Relaxed surfaces of CaTe (Fm-3m)

Miller indices refer to the conventional cell with roughly a = 6.4 Å. A slab's termination, or an adsorbate's site, needn't be the most stable one. Unless it was free, the lattice is the bulk crystal's, which may come from another functional.

A (100) slab (5 Ca and 5 Te atoms), relaxed in r2SCAN:
10
Lattice="4.512 0 0 0 4.512 0 0 0 27.7819" pbc="T T F"
Te 0 0 7.436
Ca 2.256 2.256 7.628
Ca 0 0 10.663
Te 2.256 2.256 10.726
Te 0 0 13.891
Ca 2.256 2.256 13.891
Ca 0 0 17.119
Te 2.256 2.256 17.056
Ca 2.256 2.256 20.153
Te 0 0 20.346
